Relaxed crystal structures

In17WMo3O36 (P1), relaxed in r2SCAN:
{"group": "P1", "cell": {"a": 9.452, "b": 9.551, "c": 13.014, "alpha": 111.33, "beta": 111.37, "gamma": 120.09}, "sites": [["W", "1a", 0.1345, 0.0821, 0.3443], ["In", "1a", 0.8509, 0.8866, 0.6399], ["In", "1a", 0.3019, 0.5442, 0.3439], ["In", "1a", 0.6927, 0.4398, 0.6544], ["In", "1a", 0.6181, 0.3965, 0.3597], ["In", "1a", 0.3948, 0.603, 0.6466], ["In", "1a", 0.1468, 0.7791, 0.6925], ["In", "1a", 0.8689, 0.5705, 0.9825], ["In", "1a", 0.3233, 0.24, 0.6886], ["In", "1a", 0.6955, 0.1128, 0.992], ["In", "1a", 0.6014, 0.0541, 0.6936], ["In", "1a", 0.3942, 0.2804, 0.9752], ["In", "1a", 0.1342, 0.4308, 0.0184], ["In", "1a", 0.8606, 0.224, 0.3118], ["In", "1a", 0.3069, 0.8955, 0.016], ["In", "1a", 0.674, 0.7616, 0.31], ["In", "1a", 0.6043, 0.7233, 0.0179], ["In", "1a", 0.3947, 0.9409, 0.309], ["Mo", "1a", 0.0056, 0.0054, -0.0006], ["Mo", "1a", 0.0069, 0.6718, 0.3374], ["Mo", "1a", -0.0054, 0.3285, 0.6632], ["O", "1a", 0.9638, 0.6044, 0.457], ["O", "1a", 0.0473, 0.386, 0.5443], ["O", "1a", 0.1021, 0.9697, 0.4431], ["O", "1a", 0.8889, 0.0492, 0.5458], ["O", "1a", 0.3059, 0.8365, 0.4615], ["O", "1a", 0.7073, 0.2088, 0.542], ["O", "1a", 0.396, 0.3704, 0.5913], ["O", "1a", 0.5905, 0.6079, 0.3915], ["O", "1a", 0.562, 0.7865, 0.5941], ["O", "1a", 0.4056, 0.1954, 0.3915], ["O", "1a", 0.8246, 0.6275, 0.6077], ["O", "1a", 0.1722, 0.3309, 0.3811], ["O", "1a", 0.9449, 0.2699, 0.7787], ["O", "1a", 0.0371, 0.0706, 0.8785], ["O", "1a", 0.1078, 0.6112, 0.7821], ["O", "1a", 0.9328, 0.7276, 0.8923], ["O", "1a", 0.2905, 0.4606, 0.7809], ["O", "1a", 0.6978, 0.8258, 0.8828], ["O", "1a", 0.4098, 0.0613, 0.9445], ["O", "1a", 0.593, 0.28, 0.7278], ["O", "1a", 0.5867, 0.4739, 0.9388], ["O", "1a", 0.4282, 0.8638, 0.74], ["O", "1a", 0.8195, 0.2982, 0.9417], ["O", "1a", 0.1733, 0.0382, 0.7234], ["O", "1a", 0.9778, 0.9539, 0.1412], ["O", "1a", 0.0569, 0.7728, 0.2255], ["O", "1a", 0.0719, 0.2681, 0.1054], ["O", "1a", 0.9379, 0.4032, 0.2349], ["O", "1a", 0.2989, 0.1499, 0.1246], ["O", "1a", 0.7132, 0.5353, 0.2193], ["O", "1a", 0.4014, 0.7145, 0.2757], ["O", "1a", 0.5947, 0.9486, 0.0614], ["O", "1a", 0.5782, 0.1335, 0.2678], ["O", "1a", 0.4176, 0.5329, 0.0622], ["O", "1a", 0.8278, 0.9577, 0.2721], ["O", "1a", 0.1837, 0.702, 0.0627]]}

NiIn18Mo2O36 (P1), relaxed in r2SCAN:
{"group": "P1", "cell": {"a": 9.564, "b": 9.421, "c": 12.996, "alpha": 110.7, "beta": 111.58, "gamma": 120.32}, "sites": [["In", "1a", 0.1394, 0.1058, 0.3555], ["In", "1a", 0.853, 0.8916, 0.6452], ["In", "1a", 0.3126, 0.5612, 0.3545], ["In", "1a", 0.675, 0.427, 0.6409], ["In", "1a", 0.6152, 0.4042, 0.3553], ["In", "1a", 0.3998, 0.6162, 0.6532], ["In", "1a", 0.1501, 0.7864, 0.7017], ["In", "1a", 0.8731, 0.5901, 0.9947], ["In", "1a", 0.3297, 0.2444, 0.6994], ["In", "1a", 0.699, 0.106, 0.9915], ["In", "1a", 0.6169, 0.0724, 0.703], ["In", "1a", 0.4129, 0.2916, 0.9981], ["In", "1a", 0.1324, 0.431, 0.0253], ["In", "1a", 0.8567, 0.225, 0.3149], ["In", "1a", 0.3208, 0.9044, 0.0219], ["In", "1a", 0.6699, 0.7577, 0.3105], ["In", "1a", 0.6133, 0.7307, 0.0217], ["In", "1a", 0.3998, 0.9527, 0.3146], ["Ni", "1a", -0.0248, 0.9937, 0.9997], ["Mo", "1a", 0.0222, 0.6844, 0.3529], ["Mo", "1a", -0.0027, 0.3314, 0.6684], ["O", "1a", 0.977, 0.625, 0.4692], ["O", "1a", 0.0326, 0.3887, 0.5493], ["O", "1a", 0.1051, 0.9536, 0.4637], ["O", "1a", 0.8831, 0.0479, 0.5462], ["O", "1a", 0.3047, 0.8154, 0.4661], ["O", "1a", 0.6972, 0.1954, 0.5502], ["O", "1a", 0.4092, 0.3893, 0.6097], ["O", "1a", 0.5786, 0.608, 0.3961], ["O", "1a", 0.588, 0.8111, 0.6138], ["O", "1a", 0.4148, 0.2023, 0.3935], ["O", "1a", 0.8271, 0.6313, 0.6078], ["O", "1a", 0.1747, 0.3787, 0.4032], ["O", "1a", 0.9574, 0.2774, 0.7897], ["O", "1a", 0.0005, 0.06, 0.8862], ["O", "1a", 0.0933, 0.6117, 0.7859], ["O", "1a", 0.9106, 0.7456, 0.8894], ["O", "1a", 0.2849, 0.4622, 0.7846], ["O", "1a", 0.6851, 0.8436, 0.8954], ["O", "1a", 0.4226, 0.0637, 0.946], ["O", "1a", 0.6074, 0.3014, 0.7397], ["O", "1a", 0.5843, 0.4701, 0.9448], ["O", "1a", 0.4207, 0.8675, 0.7359], ["O", "1a", 0.8257, 0.3068, 0.9473], ["O", "1a", 0.1743, 0.0548, 0.7444], ["O", "1a", 0.959, 0.9231, 0.1153], ["O", "1a", 0.0399, 0.7357, 0.2275], ["O", "1a", 0.0589, 0.2584, 0.1139], ["O", "1a", 0.9027, 0.3997, 0.2272], ["O", "1a", 0.2619, 0.1221, 0.0817], ["O", "1a", 0.6998, 0.5301, 0.2361], ["O", "1a", 0.3968, 0.7163, 0.2741], ["O", "1a", 0.5911, 0.9493, 0.0701], ["O", "1a", 0.5835, 0.1478, 0.2723], ["O", "1a", 0.4104, 0.5286, 0.0642], ["O", "1a", 0.8265, 0.9581, 0.2746], ["O", "1a", 0.1781, 0.7172, 0.0692]]}

NiIn18Mo2O36 (P1), relaxed in r2SCANh:
{"group": "P1", "cell": {"a": 9.536, "b": 9.391, "c": 12.949, "alpha": 110.65, "beta": 111.57, "gamma": 120.38}, "sites": [["In", "1a", 0.1394, 0.1058, 0.3555], ["In", "1a", 0.852, 0.8889, 0.6428], ["In", "1a", 0.3127, 0.5603, 0.3539], ["In", "1a", 0.6733, 0.4235, 0.6386], ["In", "1a", 0.6139, 0.4028, 0.3538], ["In", "1a", 0.4016, 0.6171, 0.653], ["In", "1a", 0.1502, 0.7859, 0.7013], ["In", "1a", 0.8724, 0.5878, 0.9946], ["In", "1a", 0.3302, 0.2434, 0.6989], ["In", "1a", 0.6991, 0.1053, 0.9911], ["In", "1a", 0.6175, 0.0724, 0.7024], ["In", "1a", 0.4149, 0.2918, 0.9985], ["In", "1a", 0.1335, 0.433, 0.0257], ["In", "1a", 0.8566, 0.2241, 0.3146], ["In", "1a", 0.3219, 0.9051, 0.0218], ["In", "1a", 0.6693, 0.7567, 0.3097], ["In", "1a", 0.6142, 0.731, 0.022], ["In", "1a", 0.401, 0.9532, 0.3145], ["Ni", "1a", -0.0242, 0.9944, 1.0008], ["Mo", "1a", 0.0228, 0.6839, 0.3528], ["Mo", "1a", -0.0011, 0.3319, 0.6689], ["O", "1a", 0.977, 0.626, 0.4691], ["O", "1a", 0.0316, 0.3882, 0.5491], ["O", "1a", 0.1053, 0.9534, 0.463], ["O", "1a", 0.8827, 0.0481, 0.546], ["O", "1a", 0.3039, 0.8144, 0.4657], ["O", "1a", 0.6963, 0.1941, 0.55], ["O", "1a", 0.4104, 0.3899, 0.6102], ["O", "1a", 0.578, 0.6069, 0.395], ["O", "1a", 0.5891, 0.8116, 0.6133], ["O", "1a", 0.4136, 0.2009, 0.3922], ["O", "1a", 0.8268, 0.6303, 0.6073], ["O", "1a", 0.1749, 0.3787, 0.4032], ["O", "1a", 0.9583, 0.2794, 0.79], ["O", "1a", -0.0051, 0.056, 0.8835], ["O", "1a", 0.0929, 0.6115, 0.7854], ["O", "1a", 0.9071, 0.7443, 0.8886], ["O", "1a", 0.2845, 0.4618, 0.7843], ["O", "1a", 0.6864, 0.8446, 0.8957], ["O", "1a", 0.424, 0.0637, 0.9454], ["O", "1a", 0.6075, 0.301, 0.7395], ["O", "1a", 0.5845, 0.4702, 0.9445], ["O", "1a", 0.4206, 0.8666, 0.735], ["O", "1a", 0.8262, 0.3062, 0.947], ["O", "1a", 0.1744, 0.0549, 0.7445], ["O", "1a", 0.959, 0.9239, 0.1157], ["O", "1a", 0.0393, 0.7344, 0.2271], ["O", "1a", 0.0598, 0.2585, 0.1138], ["O", "1a", 0.9021, 0.3994, 0.2271], ["O", "1a", 0.2586, 0.1181, 0.078], ["O", "1a", 0.6998, 0.5298, 0.236], ["O", "1a", 0.3967, 0.7161, 0.2737], ["O", "1a", 0.5913, 0.9487, 0.0698], ["O", "1a", 0.5841, 0.1479, 0.2721], ["O", "1a", 0.4092, 0.5265, 0.0633], ["O", "1a", 0.8263, 0.9578, 0.2745], ["O", "1a", 0.1779, 0.7179, 0.0689]]}

In18VMo2O36 (P1), relaxed in r2SCAN:
{"group": "P1", "cell": {"a": 9.507, "b": 9.506, "c": 13.015, "alpha": 111.03, "beta": 111.47, "gamma": 120.15}, "sites": [["In", "1a", 0.1394, 0.1058, 0.3555], ["In", "1a", 0.86, 0.8957, 0.6499], ["In", "1a", 0.3125, 0.5582, 0.3473], ["In", "1a", 0.6732, 0.4241, 0.6408], ["In", "1a", 0.6128, 0.3996, 0.3558], ["In", "1a", 0.3836, 0.6033, 0.6401], ["In", "1a", 0.1463, 0.7816, 0.6963], ["In", "1a", 0.8582, 0.5581, 0.9777], ["In", "1a", 0.3197, 0.2382, 0.6895], ["In", "1a", 0.7016, 0.1071, 0.9877], ["In", "1a", 0.6028, 0.0544, 0.6894], ["In", "1a", 0.4014, 0.2826, 0.9867], ["In", "1a", 0.1341, 0.4288, 0.0246], ["In", "1a", 0.8545, 0.221, 0.3092], ["In", "1a", 0.3196, 0.9013, 0.0183], ["In", "1a", 0.6791, 0.7629, 0.313], ["In", "1a", 0.5971, 0.7168, 0.0213], ["In", "1a", 0.3929, 0.9445, 0.3083], ["V", "1a", -0.0411, 0.9587, 0.9847], ["Mo", "1a", 0.0055, 0.6714, 0.3389], ["Mo", "1a", -0.0053, 0.3285, 0.6657], ["O", "1a", 0.9679, 0.6225, 0.4621], ["O", "1a", 0.0307, 0.3844, 0.5443], ["O", "1a", 0.0987, 0.9472, 0.453], ["O", "1a", 0.8964, 0.0547, 0.5485], ["O", "1a", 0.2926, 0.7995, 0.4532], ["O", "1a", 0.6986, 0.1932, 0.5471], ["O", "1a", 0.4039, 0.3854, 0.604], ["O", "1a", 0.5907, 0.6142, 0.3973], ["O", "1a", 0.585, 0.8043, 0.6072], ["O", "1a", 0.4134, 0.1972, 0.3905], ["O", "1a", 0.8262, 0.6297, 0.6093], ["O", "1a", 0.1715, 0.3738, 0.3949], ["O", "1a", 0.9594, 0.2692, 0.7857], ["O", "1a", 0.0599, 0.0713, 0.9045], ["O", "1a", 0.094, 0.6068, 0.7838], ["O", "1a", 0.8894, 0.7173, 0.8811], ["O", "1a", 0.294, 0.4708, 0.7829], ["O", "1a", 0.6982, 0.8501, 0.8746], ["O", "1a", 0.4145, 0.0578, 0.9413], ["O", "1a", 0.5878, 0.2765, 0.7244], ["O", "1a", 0.5859, 0.473, 0.9404], ["O", "1a", 0.4171, 0.8615, 0.7318], ["O", "1a", 0.8164, 0.2929, 0.9341], ["O", "1a", 0.1752, 0.049, 0.7348], ["O", "1a", 0.9633, 0.9471, 0.1191], ["O", "1a", 0.039, 0.7283, 0.2173], ["O", "1a", 0.0598, 0.2696, 0.1108], ["O", "1a", 0.8857, 0.3901, 0.218], ["O", "1a", 0.2837, 0.1318, 0.1081], ["O", "1a", 0.7004, 0.5327, 0.2233], ["O", "1a", 0.409, 0.7245, 0.2748], ["O", "1a", 0.5948, 0.946, 0.0607], ["O", "1a", 0.5809, 0.1412, 0.2679], ["O", "1a", 0.4125, 0.5299, 0.0621], ["O", "1a", 0.8231, 0.9569, 0.2708], ["O", "1a", 0.175, 0.7087, 0.0614]]}

FeIn17Mo3O36 (P1), relaxed in r2SCAN:
{"group": "P1", "cell": {"a": 9.441, "b": 9.546, "c": 13.099, "alpha": 111.78, "beta": 111.37, "gamma": 119.77}, "sites": [["Fe", "1a", 0.1425, 0.1352, 0.3471], ["In", "1a", 0.858, 0.895, 0.6432], ["In", "1a", 0.3138, 0.5716, 0.3514], ["In", "1a", 0.6586, 0.4191, 0.6374], ["In", "1a", 0.6048, 0.3895, 0.357], ["In", "1a", 0.3983, 0.6116, 0.6477], ["In", "1a", 0.1351, 0.771, 0.6849], ["In", "1a", 0.8519, 0.551, 0.9698], ["In", "1a", 0.309, 0.2392, 0.6887], ["In", "1a", 0.6832, 0.0981, 0.9825], ["In", "1a", 0.5977, 0.0506, 0.688], ["In", "1a", 0.3956, 0.2775, 0.9779], ["In", "1a", 0.1399, 0.44, 0.0215], ["In", "1a", 0.8704, 0.2568, 0.322], ["In", "1a", 0.3266, 0.9078, 0.0259], ["In", "1a", 0.6854, 0.7735, 0.3175], ["In", "1a", 0.6173, 0.7335, 0.032], ["In", "1a", 0.3883, 0.9438, 0.3103], ["Mo", "1a", 0.0027, 0.0025, 0.0001], ["Mo", "1a", -0.0001, 0.6717, 0.3305], ["Mo", "1a", 0.0017, 0.3414, 0.6707], ["O", "1a", 0.9475, 0.573, 0.4437], ["O", "1a", 0.0433, 0.3841, 0.5488], ["O", "1a", 0.1022, 0.9252, 0.4669], ["O", "1a", 0.9137, 0.0607, 0.5555], ["O", "1a", 0.3019, 0.8058, 0.4517], ["O", "1a", 0.7052, 0.2026, 0.5466], ["O", "1a", 0.3784, 0.364, 0.5909], ["O", "1a", 0.5925, 0.6137, 0.3926], ["O", "1a", 0.5817, 0.7998, 0.6056], ["O", "1a", 0.3902, 0.1859, 0.3877], ["O", "1a", 0.8171, 0.6209, 0.6052], ["O", "1a", 0.1776, 0.3728, 0.3922], ["O", "1a", 0.9521, 0.2698, 0.7817], ["O", "1a", 0.0411, 0.0598, 0.882], ["O", "1a", 0.1054, 0.6142, 0.7884], ["O", "1a", 0.889, 0.7196, 0.8785], ["O", "1a", 0.3011, 0.4792, 0.7937], ["O", "1a", 0.7017, 0.8631, 0.8843], ["O", "1a", 0.4062, 0.0518, 0.94], ["O", "1a", 0.5852, 0.2759, 0.7241], ["O", "1a", 0.587, 0.4753, 0.9408], ["O", "1a", 0.4127, 0.8593, 0.729], ["O", "1a", 0.8202, 0.2887, 0.9369], ["O", "1a", 0.1776, 0.0414, 0.7308], ["O", "1a", 0.9741, 0.9624, 0.1286], ["O", "1a", 0.0326, 0.7167, 0.2112], ["O", "1a", 0.1025, 0.28, 0.1159], ["O", "1a", 0.9174, 0.3939, 0.2188], ["O", "1a", 0.2968, 0.1354, 0.1183], ["O", "1a", 0.7026, 0.5217, 0.2141], ["O", "1a", 0.4075, 0.7248, 0.2721], ["O", "1a", 0.6055, 0.9575, 0.0732], ["O", "1a", 0.5764, 0.1302, 0.2729], ["O", "1a", 0.422, 0.535, 0.0667], ["O", "1a", 0.8546, 0.9647, 0.2832], ["O", "1a", 0.1695, 0.7044, 0.0575]]}

MnIn17Mo3O36 (P1), relaxed in r2SCAN:
{"group": "P1", "cell": {"a": 9.445, "b": 9.538, "c": 13.092, "alpha": 111.88, "beta": 111.47, "gamma": 119.63}, "sites": [["Mn", "1a", 0.1427, 0.1233, 0.3433], ["In", "1a", 0.8595, 0.896, 0.6414], ["In", "1a", 0.3218, 0.5737, 0.3534], ["In", "1a", 0.6607, 0.4184, 0.6359], ["In", "1a", 0.6106, 0.3934, 0.3569], ["In", "1a", 0.396, 0.6076, 0.6418], ["In", "1a", 0.1366, 0.7716, 0.6849], ["In", "1a", 0.8553, 0.5563, 0.972], ["In", "1a", 0.3105, 0.2363, 0.6857], ["In", "1a", 0.6817, 0.0944, 0.9788], ["In", "1a", 0.6029, 0.055, 0.6892], ["In", "1a", 0.4034, 0.2838, 0.979], ["In", "1a", 0.1416, 0.4434, 0.0218], ["In", "1a", 0.8693, 0.2503, 0.3188], ["In", "1a", 0.3272, 0.9068, 0.0241], ["In", "1a", 0.6903, 0.7734, 0.315], ["In", "1a", 0.6214, 0.7366, 0.0303], ["In", "1a", 0.3923, 0.9465, 0.3099], ["Mo", "1a", 0.0048, 0.0034, -0.0019], ["Mo", "1a", 0.0023, 0.6695, 0.3301], ["Mo", "1a", 0.0033, 0.3404, 0.6694], ["O", "1a", 0.9496, 0.5741, 0.4451], ["O", "1a", 0.0411, 0.3839, 0.549], ["O", "1a", 0.0922, 0.9198, 0.4636], ["O", "1a", 0.9044, 0.057, 0.5509], ["O", "1a", 0.2987, 0.8026, 0.4525], ["O", "1a", 0.7009, 0.2009, 0.5464], ["O", "1a", 0.3635, 0.3473, 0.5768], ["O", "1a", 0.5938, 0.6142, 0.3913], ["O", "1a", 0.5889, 0.8057, 0.6085], ["O", "1a", 0.3943, 0.1915, 0.3854], ["O", "1a", 0.8198, 0.6246, 0.6065], ["O", "1a", 0.1789, 0.3836, 0.3943], ["O", "1a", 0.9542, 0.2705, 0.7828], ["O", "1a", 0.0417, 0.059, 0.8832], ["O", "1a", 0.1027, 0.6123, 0.7871], ["O", "1a", 0.8861, 0.7176, 0.8771], ["O", "1a", 0.2977, 0.4727, 0.7903], ["O", "1a", 0.6971, 0.8529, 0.8831], ["O", "1a", 0.4036, 0.0507, 0.9379], ["O", "1a", 0.5848, 0.2766, 0.7233], ["O", "1a", 0.5873, 0.4752, 0.939], ["O", "1a", 0.4147, 0.8592, 0.7285], ["O", "1a", 0.8218, 0.2916, 0.9377], ["O", "1a", 0.1782, 0.0444, 0.7313], ["O", "1a", 0.9772, 0.9585, 0.1334], ["O", "1a", 0.0381, 0.7216, 0.2138], ["O", "1a", 0.0922, 0.2733, 0.1134], ["O", "1a", 0.9001, 0.3883, 0.2124], ["O", "1a", 0.2937, 0.133, 0.1186], ["O", "1a", 0.7012, 0.5253, 0.2149], ["O", "1a", 0.4066, 0.7227, 0.271], ["O", "1a", 0.6011, 0.9539, 0.068], ["O", "1a", 0.5783, 0.1308, 0.2714], ["O", "1a", 0.4224, 0.5368, 0.0648], ["O", "1a", 0.8568, 0.9762, 0.2839], ["O", "1a", 0.171, 0.7069, 0.0578]]}

In17CrMo3O36 (P1), relaxed in r2SCAN:
{"group": "P1", "cell": {"a": 9.453, "b": 9.511, "c": 13.066, "alpha": 111.62, "beta": 111.45, "gamma": 119.78}, "sites": [["Cr", "1a", 0.1459, 0.1333, 0.349], ["In", "1a", 0.8577, 0.8949, 0.6432], ["In", "1a", 0.3144, 0.5694, 0.351], ["In", "1a", 0.6605, 0.4195, 0.6371], ["In", "1a", 0.6073, 0.391, 0.3571], ["In", "1a", 0.3966, 0.6086, 0.647], ["In", "1a", 0.1367, 0.7718, 0.6854], ["In", "1a", 0.8533, 0.5518, 0.9716], ["In", "1a", 0.3118, 0.2394, 0.689], ["In", "1a", 0.6833, 0.098, 0.9819], ["In", "1a", 0.5982, 0.0501, 0.6873], ["In", "1a", 0.3948, 0.2779, 0.9779], ["In", "1a", 0.14, 0.4394, 0.0213], ["In", "1a", 0.8673, 0.2456, 0.3184], ["In", "1a", 0.3267, 0.9075, 0.0252], ["In", "1a", 0.6858, 0.776, 0.3164], ["In", "1a", 0.6176, 0.7339, 0.0304], ["In", "1a", 0.3882, 0.9443, 0.3098], ["Mo", "1a", 0.0027, 0.0015, 0.0011], ["Mo", "1a", -0.0003, 0.6705, 0.3317], ["Mo", "1a", 0.0009, 0.3399, 0.6695], ["O", "1a", 0.9494, 0.5762, 0.4446], ["O", "1a", 0.0439, 0.3872, 0.5493], ["O", "1a", 0.1008, 0.9257, 0.4661], ["O", "1a", 0.9093, 0.0594, 0.5534], ["O", "1a", 0.3013, 0.8042, 0.4513], ["O", "1a", 0.7044, 0.2021, 0.5459], ["O", "1a", 0.3693, 0.3532, 0.5827], ["O", "1a", 0.5938, 0.6144, 0.3917], ["O", "1a", 0.5804, 0.7971, 0.6048], ["O", "1a", 0.3983, 0.195, 0.3891], ["O", "1a", 0.821, 0.6248, 0.6071], ["O", "1a", 0.1775, 0.3659, 0.3901], ["O", "1a", 0.9526, 0.2686, 0.7817], ["O", "1a", 0.0412, 0.0615, 0.8837], ["O", "1a", 0.1038, 0.6132, 0.7882], ["O", "1a", 0.8863, 0.7179, 0.8779], ["O", "1a", 0.2998, 0.4763, 0.7907], ["O", "1a", 0.6998, 0.8582, 0.8844], ["O", "1a", 0.4063, 0.0526, 0.9392], ["O", "1a", 0.5857, 0.2762, 0.7242], ["O", "1a", 0.5876, 0.4755, 0.9406], ["O", "1a", 0.4134, 0.859, 0.7288], ["O", "1a", 0.8205, 0.2886, 0.9365], ["O", "1a", 0.1767, 0.0425, 0.7309], ["O", "1a", 0.9797, 0.9661, 0.1341], ["O", "1a", 0.0369, 0.7228, 0.2138], ["O", "1a", 0.0987, 0.2782, 0.115], ["O", "1a", 0.9165, 0.3924, 0.2195], ["O", "1a", 0.2956, 0.1342, 0.1173], ["O", "1a", 0.7038, 0.5228, 0.213], ["O", "1a", 0.4069, 0.7241, 0.2716], ["O", "1a", 0.5995, 0.9528, 0.068], ["O", "1a", 0.5779, 0.1304, 0.2721], ["O", "1a", 0.4229, 0.5366, 0.0665], ["O", "1a", 0.8511, 0.9739, 0.2827], ["O", "1a", 0.1693, 0.7043, 0.0572]]}

In18Mo2ReO36 (P-3), relaxed in r2SCAN:
{"group": "P-3", "cell": {"a": 9.514, "c": 8.944}, "sites": [["In", "6g", 0.0336, 0.2494, 0.3551], ["In", "6g", 0.0837, 0.4504, 0.6891], ["In", "6g", 0.1178, 0.6998, 0.9782], ["Mo", "2d", "1/3", "2/3", 0.3342], ["Re", "1a", 0, 0, 0], ["O", "6g", 0.0144, 0.1765, 0.1163], ["O", "6g", 0.0195, 0.2184, 0.6057], ["O", "6g", 0.1149, 0.4683, 0.9383], ["O", "6g", 0.1336, 0.686, 0.7274], ["O", "6g", 0.1568, 0.5071, 0.4523], ["O", "6g", 0.1743, 0.6854, 0.2152]]}

In18TiMo2O36 (P1), relaxed in r2SCAN:
{"group": "P1", "cell": {"a": 9.476, "b": 9.489, "c": 13.117, "alpha": 111.96, "beta": 111.48, "gamma": 119.15}, "sites": [["In", "1a", 0.1394, 0.1058, 0.3555], ["In", "1a", 0.865, 0.9124, 0.6477], ["In", "1a", 0.3222, 0.564, 0.3524], ["In", "1a", 0.6765, 0.426, 0.6433], ["In", "1a", 0.6192, 0.4003, 0.3627], ["In", "1a", 0.3974, 0.6104, 0.6434], ["In", "1a", 0.1393, 0.7781, 0.6875], ["In", "1a", 0.8612, 0.5589, 0.9751], ["In", "1a", 0.3229, 0.236, 0.6903], ["In", "1a", 0.6759, 0.0887, 0.9742], ["In", "1a", 0.6092, 0.0547, 0.6893], ["In", "1a", 0.4107, 0.2886, 0.9852], ["In", "1a", 0.1342, 0.4269, 0.0148], ["In", "1a", 0.8587, 0.2301, 0.3075], ["In", "1a", 0.3147, 0.8971, 0.0181], ["In", "1a", 0.6762, 0.7607, 0.3086], ["In", "1a", 0.6077, 0.7238, 0.023], ["In", "1a", 0.3999, 0.9443, 0.3094], ["Ti", "1a", -0.0345, 0.96, 0.9927], ["Mo", "1a", 0.0079, 0.6689, 0.3332], ["Mo", "1a", 0.0025, 0.3325, 0.661], ["O", "1a", 0.9559, 0.5937, 0.4493], ["O", "1a", 0.0386, 0.3829, 0.5448], ["O", "1a", 0.1048, 0.9398, 0.4552], ["O", "1a", 0.9008, 0.0519, 0.5425], ["O", "1a", 0.2936, 0.7936, 0.4536], ["O", "1a", 0.705, 0.1939, 0.5496], ["O", "1a", 0.398, 0.3777, 0.6022], ["O", "1a", 0.5979, 0.6175, 0.3963], ["O", "1a", 0.584, 0.7951, 0.6058], ["O", "1a", 0.4158, 0.195, 0.3945], ["O", "1a", 0.8285, 0.6335, 0.6115], ["O", "1a", 0.1741, 0.373, 0.3919], ["O", "1a", 0.9473, 0.2392, 0.7749], ["O", "1a", 0.0866, 0.1011, 0.9247], ["O", "1a", 0.0995, 0.6004, 0.7857], ["O", "1a", 0.9032, 0.7114, 0.8779], ["O", "1a", 0.2885, 0.4587, 0.7859], ["O", "1a", 0.6846, 0.8428, 0.8796], ["O", "1a", 0.4003, 0.0458, 0.9351], ["O", "1a", 0.5875, 0.2725, 0.7231], ["O", "1a", 0.5867, 0.4671, 0.9381], ["O", "1a", 0.4101, 0.858, 0.725], ["O", "1a", 0.8201, 0.2881, 0.936], ["O", "1a", 0.1742, 0.0477, 0.7336], ["O", "1a", 0.9565, 0.923, 0.1207], ["O", "1a", 0.0421, 0.7176, 0.215], ["O", "1a", 0.0859, 0.2659, 0.1085], ["O", "1a", 0.8988, 0.3833, 0.2111], ["O", "1a", 0.2984, 0.1329, 0.1223], ["O", "1a", 0.7088, 0.5325, 0.2192], ["O", "1a", 0.4011, 0.713, 0.2705], ["O", "1a", 0.5902, 0.9452, 0.0606], ["O", "1a", 0.5827, 0.135, 0.2712], ["O", "1a", 0.4223, 0.5383, 0.0635], ["O", "1a", 0.828, 0.9638, 0.2754], ["O", "1a", 0.1768, 0.7036, 0.0607]]}
